Relaxed structures: NiAl(110) on Mo2C(111) (ζ-Fe2N structure)

The metal film is strained to fit the substrate, and the learned potential PET-MAD placed it. DFT then relaxed the substrate's upper half and the film's two nearest planes, with the rest of the film rigid.

The substrate's slab alone (24 C and 48 Mo atoms), relaxed in r2SCAN+rVV10:
72
Lattice="7.0197 0 0 0.6768 13.955 0 0 0 27.3764" pbc="T T F"
Mo 2.748 0.836 5.5
Mo 6.596 7.814 5.5
Mo 5.554 0.463 6.064
C 4.188 2.102 6.064
C 2.575 5.329 6.086
Mo 2.382 7.441 6.064
C 1.017 9.079 6.064
C 6.423 12.306 6.086
Mo 4.606 5.487 6.278
Mo 1.435 12.465 6.278
Mo 0.549 5.262 6.609
Mo 4.397 12.239 6.609
C 0.608 3.217 6.891
Mo 2.688 3.382 6.911
C 4.456 10.195 6.891
Mo 6.536 10.36 6.911
C 6.091 6.743 7.039
C 2.92 13.72 7.039
Mo 5.583 3.144 7.264
Mo 2.412 10.121 7.264
Mo 0.728 1.204 7.472
Mo 4.576 8.181 7.472
Mo 3.727 0.91 8.03
Mo 0.555 7.887 8.03
Mo 2.688 6.031 8.271
Mo 6.537 13.009 8.271
Mo 5.586 5.739 8.809
Mo 2.415 12.717 8.809
Mo 0.778 3.809 9.06
Mo 4.626 10.787 9.06
C 0.285 0.193 9.286
C 5.719 3.682 9.286
C 4.134 7.171 9.286
C 2.548 10.659 9.286
Mo 3.641 3.549 9.51
Mo 7.489 10.526 9.51
Mo 5.911 1.667 9.886
Mo 2.739 8.644 9.886
C 3.815 1.529 10.08
C 2.189 4.955 10.085
C 0.644 8.506 10.08
C 6.038 11.933 10.085
Mo 1.723 1.365 10.323
Mo 5.571 8.343 10.323
Mo 0.777 6.443 10.542
Mo 4.625 13.42 10.542
Mo 3.652 6.126 11.07
Mo 7.5 13.103 11.07
Mo 5.789 4.29 11.322
Mo 2.618 11.267 11.322
Mo 1.767 3.978 11.904
Mo 5.615 10.956 11.904
Mo 3.939 2.05 12.102
Mo 0.767 9.027 12.102
C 7.273 5.431 12.305
C 4.102 12.409 12.305
Mo 6.83 1.809 12.45
C 1.894 1.969 12.479
Mo 3.658 8.786 12.45
C 5.742 8.947 12.479
Mo 5.796 6.903 12.749
Mo 2.625 13.881 12.749
Mo 1.738 6.68 13.077
Mo 5.586 13.657 13.077
C 5.339 3.107 13.29
Mo 3.959 4.73 13.29
C 3.768 6.837 13.263
C 2.167 10.085 13.29
Mo 0.788 11.708 13.29
C 7.616 13.814 13.263
Mo 6.779 4.369 13.855
Mo 3.608 11.346 13.855

The strained film alone (36 Al and 36 Ni atoms), relaxed in r2SCAN+rVV10:
72
Lattice="7.0197 0 0 0.6768 13.955 0 0 0 27.3764" pbc="T T F"
Al 3.739 1.246 15.786
Al 6.154 2.797 15.786
Al 1.55 4.347 15.786
Al 3.965 5.898 15.786
Al 6.38 7.448 15.786
Al 1.775 8.999 15.786
Al 4.19 10.55 15.786
Al 6.605 12.1 15.786
Al 2.001 13.651 15.786
Ni 6.041 0.47 16.073
Ni 1.437 2.021 16.073
Ni 3.852 3.572 16.073
Ni 6.267 5.122 16.073
Ni 1.662 6.673 16.073
Ni 4.077 8.223 16.073
Ni 6.492 9.774 16.073
Ni 1.888 11.324 16.073
Ni 4.303 12.875 16.073
Ni 2.531 0.47 18
Al 0.229 1.245 17.967
Ni 4.947 2.02 18
Al 2.644 2.795 17.967
Ni 0.342 3.571 18
Al 5.059 4.346 17.967
Ni 2.757 5.121 18
Al 0.455 5.897 17.967
Ni 5.172 6.672 18
Al 2.87 7.447 17.967
Ni 0.568 8.222 18
Al 5.285 8.998 17.967
Ni 2.983 9.773 18
Al 0.68 10.548 17.967
Ni 5.398 11.324 18
Al 3.096 12.099 17.967
Ni 0.793 12.874 18
Al 5.511 13.649 17.967
Ni 6.042 0.469 20.004
Al 3.739 1.244 20.004
Ni 1.437 2.019 20.004
Al 6.154 2.795 20.004
Ni 3.852 3.57 20.004
Al 1.55 4.345 20.004
Ni 6.267 5.12 20.004
Al 3.965 5.896 20.004
Ni 1.662 6.671 20.004
Al 6.38 7.446 20.004
Ni 4.078 8.222 20.004
Al 1.775 8.997 20.004
Ni 6.493 9.772 20.004
Al 4.19 10.547 20.004
Ni 1.888 11.323 20.004
Al 6.606 12.098 20.004
Ni 4.303 12.873 20.004
Al 2.001 13.648 20.004
Ni 2.532 0.469 22.025
Al 0.229 1.244 22.025
Ni 4.947 2.019 22.025
Al 2.644 2.795 22.025
Ni 0.342 3.57 22.025
Al 5.06 4.345 22.025
Ni 2.757 5.12 22.025
Al 0.455 5.896 22.025
Ni 5.172 6.671 22.025
Al 2.87 7.446 22.025
Ni 0.568 8.222 22.025
Al 5.285 8.997 22.025
Ni 2.983 9.772 22.025
Al 0.68 10.547 22.025
Ni 5.398 11.323 22.025
Al 3.096 12.098 22.025
Ni 0.793 12.873 22.025
Al 5.511 13.648 22.025
